Relaxed structures from a DFT study of Al(CH3)Cl2 adsorbed on Mo(111)

They can include metastable forms and reference structures, such as a clean host or a free molecule. Learned potentials proposed many of the starting structures, and made any amorphous part.

A slab (AlCCl2H3Mo84), relaxed in rev-vdW-DF2 with the first 42 atoms held:
91
Lattice="11.7814 0 0 -5.8907 10.203 0 0 0 27.5" pbc="T T F"
Mo 9.257 0.486 6
Mo 1.683 1.943 6
Mo 5.891 3.401 6
Mo -1.683 4.859 6
Mo 2.525 6.316 6
Mo 6.732 7.774 6
Mo -0.841 9.231 6
Mo 6.732 0.972 6.909
Mo -0.841 2.429 6.909
Mo 3.366 3.887 6.909
Mo 7.574 5.344 6.909
Mo 0 6.802 6.909
Mo 4.208 8.26 6.909
Mo -3.366 9.717 6.909
Mo 0 0 7.818
Mo 4.208 1.458 7.818
Mo 8.415 2.915 7.818
Mo 0.842 4.373 7.818
Mo 5.049 5.83 7.818
Mo -2.525 7.288 7.818
Mo 1.683 8.745 7.818
Mo 9.257 0.486 8.727
Mo 1.683 1.943 8.727
Mo 5.891 3.401 8.727
Mo -1.683 4.859 8.727
Mo 2.525 6.316 8.727
Mo 6.732 7.774 8.727
Mo -0.841 9.231 8.727
Mo 6.732 0.972 9.636
Mo -0.841 2.429 9.636
Mo 3.366 3.887 9.636
Mo 7.574 5.344 9.636
Mo 0 6.802 9.636
Mo 4.208 8.26 9.636
Mo -3.366 9.717 9.636
Mo 0 0 10.545
Mo 4.208 1.458 10.545
Mo 8.415 2.915 10.545
Mo 0.842 4.373 10.545
Mo 5.049 5.83 10.545
Mo -2.525 7.288 10.545
Mo 1.683 8.745 10.545
Mo 9.262 0.488 11.466
Mo 1.683 1.941 11.469
Mo 5.892 3.396 11.466
Mo -1.687 4.861 11.467
Mo 2.524 6.315 11.465
Mo 6.736 7.775 11.466
Mo -0.846 9.233 11.466
Mo 6.729 0.965 12.393
Mo -0.841 2.424 12.397
Mo 3.364 3.882 12.403
Mo 7.572 5.342 12.392
Mo -0.002 6.799 12.401
Mo 4.208 8.254 12.406
Mo -3.37 9.714 12.404
Mo 5.05 5.828 13.248
Mo 1.676 8.746 13.248
Mo 4.201 1.465 13.289
Mo 8.412 2.912 13.29
Mo 0.834 4.37 13.251
Mo -2.519 7.285 13.292
Mo 5.876 10.195 13.292
Mo 2.524 6.312 14.232
Mo 9.223 0.458 14.278
Mo 1.653 1.953 14.282
Mo 5.888 3.423 14.282
Mo -1.662 4.839 14.281
Mo 6.726 7.752 14.279
Mo -0.835 9.242 14.277
Mo 6.725 0.966 15.019
Mo -0.852 2.419 15.021
Mo 3.357 3.889 15.031
Mo 7.572 5.343 15.019
Mo 0.003 6.801 15.031
Mo 4.195 8.24 15.037
Mo -3.376 9.717 15.014
Mo 4.188 1.465 15.733
Mo 8.409 2.906 15.734
Mo -2.525 7.285 15.734
Mo 5.87 10.187 15.737
Mo 5.112 5.81 15.834
Mo 1.638 8.801 15.833
Mo 0.813 4.351 15.854
Al 2.431 6.214 16.908
C 1.212 4.81 18.037
H 1.483 3.736 18.131
H 0.111 4.931 18.13
Cl 4.378 5.859 18.201
Cl 1.803 8.091 18.202
H 1.633 5.296 18.932

A slab (AlCCl2H3Mo84), relaxed in rev-vdW-DF2 with the first 42 atoms held:
91
Lattice="11.7814 0 0 -5.8907 10.203 0 0 0 27.5" pbc="T T F"
Mo 9.257 0.486 6
Mo 1.683 1.943 6
Mo 5.891 3.401 6
Mo -1.683 4.859 6
Mo 2.525 6.316 6
Mo 6.732 7.774 6
Mo -0.841 9.231 6
Mo 6.732 0.972 6.909
Mo -0.841 2.429 6.909
Mo 3.366 3.887 6.909
Mo 7.574 5.344 6.909
Mo 0 6.802 6.909
Mo 4.208 8.26 6.909
Mo -3.366 9.717 6.909
Mo 0 0 7.818
Mo 4.208 1.458 7.818
Mo 8.415 2.915 7.818
Mo 0.842 4.373 7.818
Mo 5.049 5.83 7.818
Mo -2.525 7.288 7.818
Mo 1.683 8.745 7.818
Mo 9.257 0.486 8.727
Mo 1.683 1.943 8.727
Mo 5.891 3.401 8.727
Mo -1.683 4.859 8.727
Mo 2.525 6.316 8.727
Mo 6.732 7.774 8.727
Mo -0.841 9.231 8.727
Mo 6.732 0.972 9.636
Mo -0.841 2.429 9.636
Mo 3.366 3.887 9.636
Mo 7.574 5.344 9.636
Mo 0 6.802 9.636
Mo 4.208 8.26 9.636
Mo -3.366 9.717 9.636
Mo 0 0 10.545
Mo 4.208 1.458 10.545
Mo 8.415 2.915 10.545
Mo 0.842 4.373 10.545
Mo 5.049 5.83 10.545
Mo -2.525 7.288 10.545
Mo 1.683 8.745 10.545
Mo 9.251 0.489 11.465
Mo 1.682 1.943 11.465
Mo 5.894 3.403 11.465
Mo -1.685 4.861 11.469
Mo 2.528 6.318 11.469
Mo 6.734 7.771 11.467
Mo -0.841 9.226 11.466
Mo 6.73 0.968 12.39
Mo -0.843 2.426 12.402
Mo 3.365 3.881 12.403
Mo 7.572 5.341 12.403
Mo -0.004 6.795 12.398
Mo 4.207 8.253 12.393
Mo -3.368 9.71 12.406
Mo 4.208 1.456 13.248
Mo 5.882 10.198 13.245
Mo 8.422 2.913 13.292
Mo 0.836 4.372 13.253
Mo 5.037 5.824 13.29
Mo -2.53 7.298 13.292
Mo 1.677 8.743 13.29
Mo 1.68 1.934 14.232
Mo 9.271 0.469 14.276
Mo 5.891 3.38 14.273
Mo -1.667 4.87 14.285
Mo 2.49 6.295 14.282
Mo 6.711 7.782 14.282
Mo -0.853 9.261 14.282
Mo 6.726 0.971 15.018
Mo -0.84 2.422 15.032
Mo 3.362 3.874 15.028
Mo 7.569 5.341 15.014
Mo -0.009 6.804 15.022
Mo 4.2 8.253 15.018
Mo -3.382 9.727 15.041
Mo 8.418 2.912 15.735
Mo 5.035 5.817 15.734
Mo -2.542 7.299 15.736
Mo 1.669 8.741 15.734
Mo 4.267 1.444 15.835
Mo 0.82 4.386 15.848
Mo 5.828 10.146 15.836
Al 1.625 2.05 16.907
C 1.017 3.806 18.035
H -0.044 4.128 18.111
H 1.689 4.682 18.148
Cl 0.348 0.533 18.204
Cl 3.563 1.661 18.202
H 1.192 3.184 18.927

A slab (AlCCl2H3Mo84), relaxed in rev-vdW-DF2 with the first 42 atoms held:
91
Lattice="11.7814 0 0 -5.8907 10.203 0 0 0 27.5" pbc="T T F"
Mo 9.257 0.486 6
Mo 1.683 1.943 6
Mo 5.891 3.401 6
Mo -1.683 4.859 6
Mo 2.525 6.316 6
Mo 6.732 7.774 6
Mo -0.841 9.231 6
Mo 6.732 0.972 6.909
Mo -0.841 2.429 6.909
Mo 3.366 3.887 6.909
Mo 7.574 5.344 6.909
Mo 0 6.802 6.909
Mo 4.208 8.26 6.909
Mo -3.366 9.717 6.909
Mo 0 0 7.818
Mo 4.208 1.458 7.818
Mo 8.415 2.915 7.818
Mo 0.842 4.373 7.818
Mo 5.049 5.83 7.818
Mo -2.525 7.288 7.818
Mo 1.683 8.745 7.818
Mo 9.257 0.486 8.727
Mo 1.683 1.943 8.727
Mo 5.891 3.401 8.727
Mo -1.683 4.859 8.727
Mo 2.525 6.316 8.727
Mo 6.732 7.774 8.727
Mo -0.841 9.231 8.727
Mo 6.732 0.972 9.636
Mo -0.841 2.429 9.636
Mo 3.366 3.887 9.636
Mo 7.574 5.344 9.636
Mo 0 6.802 9.636
Mo 4.208 8.26 9.636
Mo -3.366 9.717 9.636
Mo 0 0 10.545
Mo 4.208 1.458 10.545
Mo 8.415 2.915 10.545
Mo 0.842 4.373 10.545
Mo 5.049 5.83 10.545
Mo -2.525 7.288 10.545
Mo 1.683 8.745 10.545
Mo 9.257 0.483 11.471
Mo 1.683 1.944 11.475
Mo 5.887 3.395 11.463
Mo -1.677 4.855 11.462
Mo 2.519 6.317 11.467
Mo 6.73 7.781 11.459
Mo -0.837 9.236 11.47
Mo 7.572 5.341 12.314
Mo 6.738 0.971 12.404
Mo -0.851 2.422 12.403
Mo 3.367 3.888 12.405
Mo -0.009 6.801 12.403
Mo 4.204 8.247 12.401
Mo -3.363 9.707 12.403
Mo 11.775 -0.001 13.299
Mo 4.202 1.456 13.3
Mo 8.406 2.927 13.265
Mo 0.837 4.369 13.299
Mo 5.056 5.827 13.252
Mo -2.537 7.277 13.25
Mo 1.678 8.744 13.302
Mo 5.884 3.397 14.242
Mo -1.69 4.854 14.238
Mo 6.722 7.773 14.236
Mo 9.241 0.499 14.287
Mo 1.676 1.939 14.299
Mo 2.541 6.308 14.28
Mo -0.866 9.208 14.281
Mo 7.564 5.35 14.948
Mo 6.737 0.992 15.032
Mo -0.886 2.436 15.035
Mo 3.391 3.91 15.036
Mo -0.038 6.798 15.027
Mo 4.216 8.224 15.03
Mo -3.365 9.667 15.033
Mo 11.767 -0.001 15.737
Mo 4.197 1.442 15.736
Mo 0.837 4.368 15.735
Mo 1.671 8.741 15.737
Mo 5.053 5.822 15.848
Mo -2.553 7.264 15.846
Mo 8.412 2.91 15.86
Al 7.626 5.121 17.485
H 7.635 2.404 18.057
H 9.315 3.08 18.22
C 8.235 3.322 18.259
Cl 5.567 5.544 18.354
Cl -2.795 6.719 18.355
H 8.022 3.544 19.321
